Relaxed crystal structures

Li2MnF5 (C2/c), relaxed in r2SCAN+rVV10:
{"group": "C2/c", "cell": {"a": 9.799, "b": 4.949, "c": 7.314, "beta": 112.07}, "sites": [["Mn", "4a", 0, 0, 0], ["F", "4e", 0, 0.2166, 0.25], ["F", "8f", 0.1813, 0.8512, 0.1472], ["F", "8f", 0.0859, 0.313, 0.9529], ["Li", "8f", 0.1324, 0.5091, 0.2347]]}

LiRhO2 (R-3m), relaxed in r2SCAN+rVV10:
{"group": "R-3m", "cell": {"a": 3.031, "c": 13.991}, "sites": [["Li", "3a", 0, 0, 0], ["Rh", "3b", 0, 0, 0.5], ["O", "6c", 0, 0, 0.244]]}

LiCoO2 (P63mc), relaxed in r2SCAN+rVV10:
{"group": "P6_3mc", "cell": {"a": 2.789, "c": 9.42}, "sites": [["Co", "2b", "1/3", "2/3", 0], ["O", "2a", 0, 0, 0.1093], ["O", "2b", "1/3", "2/3", 0.3912], ["Li", "2b", "1/3", "2/3", 0.7426]]}

LiFeP2S6 (C2), relaxed in r2SCAN+rVV10:
{"group": "C2", "cell": {"a": 5.972, "b": 10.348, "c": 6.731, "beta": 107.05}, "sites": [["Fe", "2a", 0, 0.3333, 0], ["Li", "2a", 0, 0.6678, 0], ["P", "4c", 0.0562, 0.0007, 0.1693], ["S", "4c", 0.7526, 0.989, 0.2466], ["S", "4c", 0.2279, 0.1709, 0.2487], ["S", "4c", 0.264, 0.8423, 0.2468]]}

LiMo2S4F (P3m1), relaxed in r2SCAN+rVV10:
{"group": "P3m1", "cell": {"a": 3.165, "c": 15.044}, "sites": [["Li", "1a", 0, 0, 0.005], ["F", "1c", "2/3", "1/3", 0.0042], ["S", "1a", 0, 0, 0.1939], ["Mo", "1b", "1/3", "2/3", 0.2972], ["S", "1a", 0, 0, 0.4009], ["S", "1b", "1/3", "2/3", 0.6076], ["Mo", "1a", 0, 0, 0.7112], ["S", "1b", "1/3", "2/3", 0.8148]]}

LiMo2S4F (P-3m1), relaxed in r2SCAN+rVV10:
{"group": "P-3m1", "cell": {"a": 3.173, "c": 29.525}, "sites": [["Li", "2d", "1/3", "2/3", 0.0325], ["F", "2d", "2/3", "1/3", 0.0351], ["S", "2d", "1/3", "2/3", 0.1314], ["Mo", "2d", "2/3", "1/3", 0.1841], ["S", "2d", "1/3", "2/3", 0.2368], ["S", "2d", "2/3", "1/3", 0.342], ["Mo", "2d", "1/3", "2/3", 0.3947], ["S", "2d", "2/3", "1/3", 0.4474]]}

LiMo2S4F (R-3m), relaxed in r2SCAN+rVV10:
{"group": "R-3m", "cell": {"a": 3.175, "c": 88.997}, "sites": [["Li", "6c", 0, 0, 0.3441], ["F", "6c", 0, 0, 0.6783], ["S", "6c", 0, 0, 0.0437], ["Mo", "6c", 0, 0, 0.3945], ["S", "6c", 0, 0, 0.0786], ["S", "6c", 0, 0, 0.7807], ["Mo", "6c", 0, 0, 0.4648], ["S", "6c", 0, 0, 0.8156]]}

LiMo2S4F (R-3m), relaxed in r2SCAN:
{"group": "R-3m", "cell": {"a": 3.184, "c": 93.429}, "sites": [["Li", "6c", 0, 0, 0.3436], ["F", "6c", 0, 0, 0.6778], ["S", "6c", 0, 0, 0.044], ["Mo", "6c", 0, 0, 0.3939], ["S", "6c", 0, 0, 0.0772], ["S", "6c", 0, 0, 0.7814], ["Mo", "6c", 0, 0, 0.4646], ["S", "6c", 0, 0, 0.8146]]}

NaLiCo2O4 (P63/mmc), relaxed in r2SCAN+rVV10:
{"group": "P6_3/mmc", "cell": {"a": 2.836, "c": 19.623}, "sites": [["Li", "2a", 0, 0, 0], ["O", "4f", "1/3", "2/3", 0.0658], ["Co", "4f", "2/3", "1/3", 0.117], ["O", "4e", 0, 0, 0.1679], ["Na", "2c", "1/3", "2/3", 0.25]]}

LiMo2S4F (R3m), relaxed in r2SCAN+rVV10:
{"group": "R3m", "cell": {"a": 3.174, "c": 88.309}, "sites": [["S", "3a", 0, 0, 0], ["Mo", "3a", 0, 0, 0.3509], ["S", "3a", 0, 0, 0.0352], ["S", "3a", 0, 0, 0.4035], ["Mo", "3a", 0, 0, 0.7544], ["S", "3a", 0, 0, 0.4387], ["S", "3a", 0, 0, 0.807], ["Mo", "3a", 0, 0, 0.1579], ["S", "3a", 0, 0, 0.8422], ["S", "3a", 0, 0, 0.2105], ["Mo", "3a", 0, 0, 0.5615], ["S", "3a", 0, 0, 0.2457], ["Li", "3a", 0, 0, 0.2785], ["F", "3a", 0, 0, 0.9444], ["Li", "3a", 0, 0, 0.9669], ["F", "3a", 0, 0, 0.3012]]}

LiMo2S4F (P3m1), relaxed in r2SCAN+rVV10:
{"group": "P3m1", "cell": {"a": 3.168, "c": 29.658}, "sites": [["S", "1c", "2/3", "1/3", 0], ["Mo", "1a", 0, 0, 0.0524], ["S", "1c", "2/3", "1/3", 0.1049], ["S", "1a", 0, 0, 0.2097], ["Mo", "1c", "2/3", "1/3", 0.2622], ["S", "1a", 0, 0, 0.3147], ["S", "1c", "2/3", "1/3", 0.4195], ["Mo", "1a", 0, 0, 0.472], ["S", "1c", "2/3", "1/3", 0.5245], ["S", "1a", 0, 0, 0.6293], ["Mo", "1c", "2/3", "1/3", 0.6818], ["S", "1a", 0, 0, 0.7343], ["Li", "1a", 0, 0, 0.8311], ["F", "1c", "2/3", "1/3", 0.8311], ["Li", "1c", "2/3", "1/3", 0.9025], ["F", "1b", "1/3", "2/3", 0.9051]]}
